Relaxed structures from a DFT study of these cases:
- Al in place of one Ir atom in the top plane of the stepped Ir(211) surface
- Al in place of one Ir atom 0.7 Å below the stepped Ir(211) surface
- Al in place of one Ir atom 2.2 Å below the stepped Ir(211) surface
- Al in place of one Ir atom 4.6 Å below the stepped Ir(211) surface

They can include metastable forms, forms that only their symmetry keeps from distorting, and reference structures, such as a clean host or a free molecule. Many lattices were held, and may come from another functional. Learned potentials proposed many of the starting structures, and made any amorphous part.

A slab (1 Al and 55 Ir atoms), relaxed in rev-vdW-DF2 with the first 16 atoms held:
56
Lattice="8.6346 0 0 -1.7269 8.4602 0 0 0 23.7" pbc="T T F"
Ir 4.317 1.762 5.5
Ir 6.044 3.878 5.5
Ir -0.864 5.993 5.5
Ir 0.864 8.108 5.5
Ir 6.908 1.41 6.288
Ir 0 3.525 6.288
Ir 1.727 5.64 6.288
Ir 3.454 7.755 6.288
Ir 0.864 1.058 7.076
Ir 2.59 3.173 7.076
Ir 4.317 5.288 7.076
Ir 6.044 7.403 7.076
Ir 3.454 0.705 7.865
Ir 5.181 2.82 7.865
Ir 6.908 4.935 7.865
Ir 0 7.05 7.865
Ir 6.061 0.334 8.622
Ir 7.79 2.451 8.628
Ir 0.884 4.567 8.628
Ir 2.612 6.685 8.622
Ir 1.739 2.105 9.433
Ir 3.468 4.219 9.431
Ir 5.19 6.337 9.436
Ir -1.713 8.448 9.431
Ir 4.328 1.755 10.202
Ir 6.05 3.87 10.2
Ir -0.855 5.988 10.2
Ir 0.873 8.099 10.202
Ir 6.922 1.41 10.962
Ir 0.003 3.523 10.993
Ir 1.73 5.626 10.961
Ir 3.459 7.751 10.983
Ir 0.865 1.055 11.791
Ir 2.593 3.171 11.791
Ir 4.32 5.288 11.792
Ir 6.044 7.4 11.793
Ir 5.176 2.821 12.54
Ir 6.911 4.933 12.536
Ir -0.002 7.054 12.54
Ir 3.456 0.703 12.553
Ir 6.067 0.322 13.333
Ir 7.782 2.442 13.322
Ir 0.892 4.578 13.322
Ir 2.625 6.681 13.334
Ir 1.744 2.102 14.213
Ir 3.465 4.229 14.183
Ir 5.201 6.329 14.189
Ir -1.724 8.449 14.183
Ir 4.305 1.773 14.851
Ir 6.034 3.866 14.859
Ir -0.855 6.005 14.859
Ir 0.85 8.118 14.851
Ir 6.872 1.482 15.577
Ir -0.064 3.578 15.569
Ir 1.649 5.661 15.578
Al 3.412 7.789 15.605

A slab (1 Al and 55 Ir atoms), relaxed in rev-vdW-DF2 with the first 16 atoms held:
56
Lattice="8.6346 0 0 -1.7269 8.4602 0 0 0 23.7" pbc="T T F"
Ir 4.317 1.762 5.5
Ir 6.044 3.878 5.5
Ir -0.864 5.993 5.5
Ir 0.864 8.108 5.5
Ir 6.908 1.41 6.288
Ir 0 3.525 6.288
Ir 1.727 5.64 6.288
Ir 3.454 7.755 6.288
Ir 0.864 1.058 7.076
Ir 2.59 3.173 7.076
Ir 4.317 5.288 7.076
Ir 6.044 7.403 7.076
Ir 3.454 0.705 7.865
Ir 5.181 2.82 7.865
Ir 6.908 4.935 7.865
Ir 0 7.05 7.865
Ir 6.061 0.339 8.625
Ir 7.793 2.449 8.62
Ir 0.887 4.564 8.627
Ir 2.613 6.68 8.62
Ir 1.743 2.102 9.433
Ir 3.47 4.218 9.433
Ir 5.189 6.338 9.428
Ir -1.719 8.453 9.429
Ir 4.324 1.757 10.212
Ir 6.059 3.878 10.188
Ir -0.864 5.992 10.209
Ir 0.866 8.093 10.187
Ir 6.913 1.405 10.976
Ir 0.004 3.524 10.981
Ir 1.729 5.636 10.981
Ir 3.46 7.751 10.976
Ir 0.869 1.053 11.789
Ir 2.599 3.165 11.799
Ir 4.322 5.284 11.79
Ir 6.053 7.395 11.785
Ir 6.896 4.935 12.536
Ir -0.002 7.06 12.536
Ir 3.466 0.712 12.564
Ir 5.176 2.807 12.564
Ir 6.068 0.333 13.312
Ir 7.786 2.443 13.333
Ir 0.887 4.563 13.332
Ir 2.617 6.688 13.334
Ir 1.729 2.105 14.171
Ir 3.464 4.23 14.172
Ir 5.199 6.328 14.188
Ir -1.707 8.446 14.187
Ir 6.08 3.892 14.866
Ir -0.863 5.991 14.872
Ir 0.856 8.069 14.866
Al 4.241 1.824 14.956
Ir 6.758 1.456 15.564
Ir -0.05 3.575 15.584
Ir 1.667 5.679 15.585
Ir 3.379 7.893 15.564

A slab (1 Al and 55 Ir atoms), relaxed in rev-vdW-DF2 with the first 16 atoms held:
56
Lattice="8.6346 0 0 -1.7269 8.4602 0 0 0 23.7" pbc="T T F"
Ir 4.317 1.762 5.5
Ir 6.044 3.878 5.5
Ir -0.864 5.993 5.5
Ir 0.864 8.108 5.5
Ir 6.908 1.41 6.288
Ir 0 3.525 6.288
Ir 1.727 5.64 6.288
Ir 3.454 7.755 6.288
Ir 0.864 1.058 7.076
Ir 2.59 3.173 7.076
Ir 4.317 5.288 7.076
Ir 6.044 7.403 7.076
Ir 3.454 0.705 7.865
Ir 5.181 2.82 7.865
Ir 6.908 4.935 7.865
Ir 0 7.05 7.865
Ir 6.065 0.335 8.628
Ir 7.791 2.45 8.614
Ir 0.882 4.568 8.625
Ir 2.611 6.681 8.614
Ir 1.738 2.102 9.434
Ir 3.469 4.222 9.434
Ir 5.195 6.341 9.438
Ir -1.72 8.447 9.438
Ir 4.334 1.749 10.21
Ir 6.053 3.871 10.203
Ir -0.85 5.981 10.197
Ir 0.872 8.101 10.203
Ir 6.926 1.411 10.99
Ir 0.014 3.521 10.976
Ir 1.734 5.627 10.976
Ir 3.456 7.737 10.99
Ir 0.851 1.05 11.788
Ir 2.6 3.165 11.791
Ir 4.322 5.302 11.788
Ir 6.036 7.409 11.831
Ir 3.455 0.707 12.541
Ir 5.179 2.818 12.541
Ir 6.904 4.94 12.533
Ir -0.005 7.053 12.532
Al 6.05 0.348 13.301
Ir 7.804 2.457 13.323
Ir 0.893 4.559 13.327
Ir 2.607 6.668 13.323
Ir 1.747 2.094 14.201
Ir 3.479 4.215 14.201
Ir 5.198 6.312 14.212
Ir -1.691 8.45 14.212
Ir 4.33 1.752 14.848
Ir -0.86 5.99 14.846
Ir 6.051 3.855 14.855
Ir 0.887 8.105 14.855
Ir 6.858 1.412 15.506
Ir 3.442 7.803 15.506
Ir -0.05 3.563 15.565
Ir 1.68 5.682 15.565

A slab (1 Al and 55 Ir atoms), relaxed in rev-vdW-DF2 with the first 16 atoms held:
56
Lattice="8.6346 0 0 -1.7269 8.4602 0 0 0 23.7" pbc="T T F"
Ir 4.317 1.762 5.5
Ir 6.044 3.878 5.5
Ir -0.864 5.993 5.5
Ir 0.864 8.108 5.5
Ir 6.908 1.41 6.288
Ir 0 3.525 6.288
Ir 1.727 5.64 6.288
Ir 3.454 7.755 6.288
Ir 0.864 1.058 7.076
Ir 2.59 3.173 7.076
Ir 4.317 5.288 7.076
Ir 6.044 7.403 7.076
Ir 3.454 0.705 7.865
Ir 5.181 2.82 7.865
Ir 6.908 4.935 7.865
Ir 0 7.05 7.865
Ir 6.061 0.335 8.618
Ir 7.791 2.455 8.618
Ir 0.891 4.571 8.642
Ir 2.607 6.673 8.642
Ir 1.735 2.117 9.431
Ir 3.458 4.227 9.436
Ir 5.181 6.336 9.432
Ir -1.716 8.451 9.437
Ir 4.322 1.757 10.202
Ir 6.05 3.874 10.202
Ir -0.848 5.983 10.207
Ir 0.875 8.095 10.207
Ir 6.914 1.405 10.982
Ir -0.004 3.506 10.978
Al 1.727 5.64 10.974
Ir 3.471 7.762 10.979
Ir 0.869 1.052 11.795
Ir 2.59 3.179 11.788
Ir 4.311 5.287 11.788
Ir 6.05 7.397 11.795
Ir 3.448 0.697 12.542
Ir 5.173 2.826 12.533
Ir 6.915 4.942 12.542
Ir 0 7.05 12.537
Ir 6.071 0.331 13.326
Ir 7.797 2.446 13.326
Ir 0.889 4.579 13.313
Ir 2.6 6.673 13.313
Ir 1.744 2.103 14.197
Ir 3.458 4.226 14.19
Ir 5.196 6.331 14.197
Ir -1.717 8.452 14.209
Ir 4.321 1.765 14.852
Ir 6.043 3.873 14.852
Ir -0.857 5.993 14.87
Ir 0.864 8.102 14.871
Ir 6.852 1.455 15.58
Ir -0.071 3.558 15.568
Ir 1.669 5.688 15.571
Ir 3.407 7.819 15.568
